Relaxed structures from a DFT study of these cases:
- bulk wurtzite AlN; stress-free
- bulk cubic perovskite SrIrO3; stress-free
- a shorted capacitor of wurtzite AlN (0001) between SrO-ended SrIrO3(001) electrodes; 8 cation planes thick, cubic perovskite SrIrO3 strained to fit the film, abrupt single-domain model

They can include metastable forms, forms that only their symmetry keeps from distorting, and reference structures, such as a clean host or a free molecule. Many lattices were held, and may come from another functional. Learned potentials proposed many of the starting structures, and made any amorphous part.

A periodic stack of film and electrode (72 Al, 15 Ir, 72 N, 50 O and 20 Sr atoms), relaxed in r2SCAN+rVV10 with its third lattice vector free:
229
Lattice="0 5.3705 0 -13.953 2.6853 0 4.6681 -2.6859 36.105" pbc="T T T"
Al -10.849 2.72 0.019
Al -4.638 2.701 -0.002
Al -3.099 5.401 0.012
N 0.005 -0.023 1.86
N -10.853 2.68 1.926
N -7.749 2.659 1.865
N -4.654 2.672 1.912
N -1.555 2.657 1.892
N -12.397 5.341 1.898
N -6.193 5.343 1.866
N -9.292 5.354 1.907
N -3.093 5.361 1.921
Al -4.656 0.877 2.416
Al -1.534 0.871 2.42
Al -12.415 3.558 2.426
Al -9.285 3.561 2.415
Al -6.21 3.562 2.409
Al -3.098 3.564 2.419
Al 0 3.558 2.391
Al -10.849 6.248 2.413
Al -7.735 6.245 2.401
N -4.651 0.875 4.344
N -1.545 0.874 4.345
N -12.407 3.558 4.349
N -9.292 3.559 4.345
N -6.201 3.564 4.343
N -3.099 3.561 4.345
N -0.001 3.562 4.331
N -10.849 6.244 4.344
N -7.74 6.248 4.339
Al -0.001 -0.025 4.884
Al -10.848 2.667 4.87
Al -7.744 2.665 4.883
Al -4.648 2.665 4.879
Al -1.549 2.666 4.877
Al -12.405 5.353 4.871
Al -9.293 5.353 4.871
Al -6.195 5.351 4.885
Al -3.1 5.351 4.879
N -0.004 -0.021 6.808
N -10.849 2.667 6.8
N -7.743 2.665 6.812
N -4.645 2.664 6.809
N -1.554 2.666 6.802
N -12.405 5.352 6.798
N -9.294 5.351 6.803
N -6.191 5.351 6.813
N -3.103 5.35 6.81
Al -1.555 0.878 7.346
Al -12.403 3.561 7.332
Al -9.297 3.559 7.336
Al -6.19 3.56 7.348
Al -0.005 3.557 7.34
Al -10.851 6.244 7.326
Al -7.742 6.243 7.343
Al -4.644 0.879 7.361
Al -3.1 3.562 7.355
N -4.643 0.885 9.303
N -1.559 0.882 9.267
N -12.405 3.558 9.258
N -9.296 3.556 9.268
N -6.184 3.563 9.273
N -3.101 3.566 9.287
N -0.01 3.556 9.258
N -10.853 6.241 9.251
N -7.739 6.242 9.269
Al -0.011 -0.022 9.787
Al -10.857 2.659 9.785
Al -7.733 2.666 9.791
Al -4.643 2.677 9.846
Al -1.554 2.666 9.825
Al -6.192 5.346 9.82
Al -12.411 5.352 9.787
Al -9.299 5.354 9.783
Al -3.091 5.352 9.837
N -0.021 -0.022 11.69
N -10.858 2.653 11.715
N -7.723 2.67 11.709
N -12.417 5.355 11.708
N -9.293 5.358 11.704
N -4.645 2.685 11.804
N -1.557 2.667 11.755
N -6.19 5.342 11.755
N -3.086 5.35 11.771
Al -7.742 0.887 12.246
Al 1.519 0.868 12.215
Al -9.289 3.555 12.194
Al -10.858 6.222 12.239
Al -4.639 0.873 12.286
Al -1.529 0.88 12.312
Al -6.211 3.566 12.325
Al -3.077 3.571 12.34
Al -0.008 3.581 12.276
N 1.508 0.855 14.102
N -9.294 3.543 14.08
N -7.739 0.895 14.155
N -4.638 0.88 14.193
N -1.511 0.889 14.232
N 0.001 3.594 14.187
N -10.851 6.194 14.179
N -6.236 3.567 14.346
N -3.07 3.58 14.325
Al -10.873 2.679 14.544
Al -9.249 5.301 14.641
Al -4.637 2.644 14.738
Al 1.497 2.614 14.668
Al -3.071 0.058 14.799
Al -7.852 2.638 14.78
Al -1.469 2.657 14.822
Al -6.201 5.428 14.774
Al 0.027 -0.016 14.867
N -10.842 2.614 16.383
N -9.277 5.317 16.534
N 1.56 2.607 16.562
Al -10.844 6.214 16.59
N -3.087 0.056 16.706
N -4.655 2.691 16.678
N -6.224 5.415 16.686
N 0.096 0.021 16.807
N -7.87 2.697 16.764
N -1.482 2.704 16.75
Al -6.258 3.589 16.757
Al -3.063 3.61 16.825
Al -9.534 3.613 17.243
Al 1.764 0.869 17.256
Al -7.828 0.861 17.362
Al -4.658 0.903 17.406
Al 0.133 3.565 17.398
Al -1.504 0.91 17.476
O -10.812 3.75 18.599
O -8.088 0.719 19.045
O -4.812 0.997 19.096
O 0.512 3.474 19.072
O -1.688 0.91 19.178
Sr -6.329 5.149 20.45
Sr -9.325 2.123 20.499
Sr 1.954 2.239 20.502
Sr -0.819 -0.7 20.662
Sr -3.357 1.862 20.723
O -7.81 3.555 21.616
O 0.641 0.8 21.87
Ir -6.43 2.227 22.221
O -5.048 3.534 22.197
O -7.816 0.878 22.332
O -10.561 3.514 22.342
Ir -9.192 4.883 22.307
Ir 2.039 -0.565 22.383
O -4.925 0.86 22.534
Ir -0.751 2.061 22.549
O 0.625 3.47 22.522
Ir -3.557 4.707 22.479
O -2.038 0.577 22.7
O -2.282 3.268 23.009
O -10.528 6.199 23.03
Sr 2.126 2.092 24.739
Sr -0.739 -0.674 24.818
Sr -3.74 2.017 24.8
Sr -6.482 4.799 24.766
Sr -9.23 2.03 24.88
O -0.338 1.884 25.023
O -9.134 4.636 25.02
O -4.049 4.788 25.02
O 1.93 -0.47 25.076
O -6.353 1.965 25.056
O -2.202 3.37 26.347
O -2.219 0.694 26.692
O -8.173 1.08 26.914
Ir -0.787 2.062 26.915
O 3.027 2.996 26.853
O -7.377 3.787 26.895
Ir -3.621 4.667 26.92
Ir 2.014 -0.637 27.007
Ir -6.428 2.038 27.004
O -10.199 3.003 27.019
O 0.315 3.696 27.008
Ir -9.153 4.711 26.975
O -4.7 3.028 27.073
O -5.22 0.437 27.32
O 0.751 0.885 27.415
O -3.191 -0.718 28.926
O 2.154 -0.735 29.036
Sr -0.758 -0.626 28.953
O -6.702 2.05 29.009
Sr -3.564 1.954 28.957
Sr 2.121 2.043 29.013
O -1.054 2.15 28.973
Sr -9.179 2.036 29.086
O -9.148 4.718 29.06
Sr -6.468 4.654 29.073
O -4.98 0.633 30.527
O -4.925 3.327 30.556
O 0.242 0.327 30.923
O 0.965 3.01 30.93
Ir -3.537 -0.638 30.954
Ir -6.355 1.971 31.006
Ir -0.775 2.048 31.023
O 3.759 -1.616 31.117
Ir 1.994 -0.649 31.058
O -2.5 1.068 31.146
O 3.025 1.063 31.083
O -7.45 0.312 31.184
O -1.867 3.717 31.223
Ir -9.179 4.704 31.155
O -8.039 3.035 31.268
O -3.873 -0.662 32.827
O -5.953 2.039 32.849
O 1.898 -0.649 32.95
O -0.633 2.023 32.921
O -9.265 4.745 33.05
Sr 2 2.07 33.227
Sr -6.356 4.696 33.249
Sr -0.739 -0.63 33.258
Sr -3.455 1.98 33.335
Sr -9.261 1.955 33.365
N 3.123 -1.824 35.493
N -1.538 0.837 35.486
N -7.725 0.872 35.479
N -3.072 3.51 35.517
N -4.636 0.895 35.554
N 1.559 0.926 35.592
N -9.285 3.497 35.59
N -6.181 3.613 35.609
N 0.036 3.599 35.559
Al -3.091 -0.059 36.001
Al -1.496 2.635 36.006
Al -9.273 5.319 35.991
Al 3.074 -0.041 36.057
Al -7.691 2.649 36.065
Al -4.653 2.685 36.086
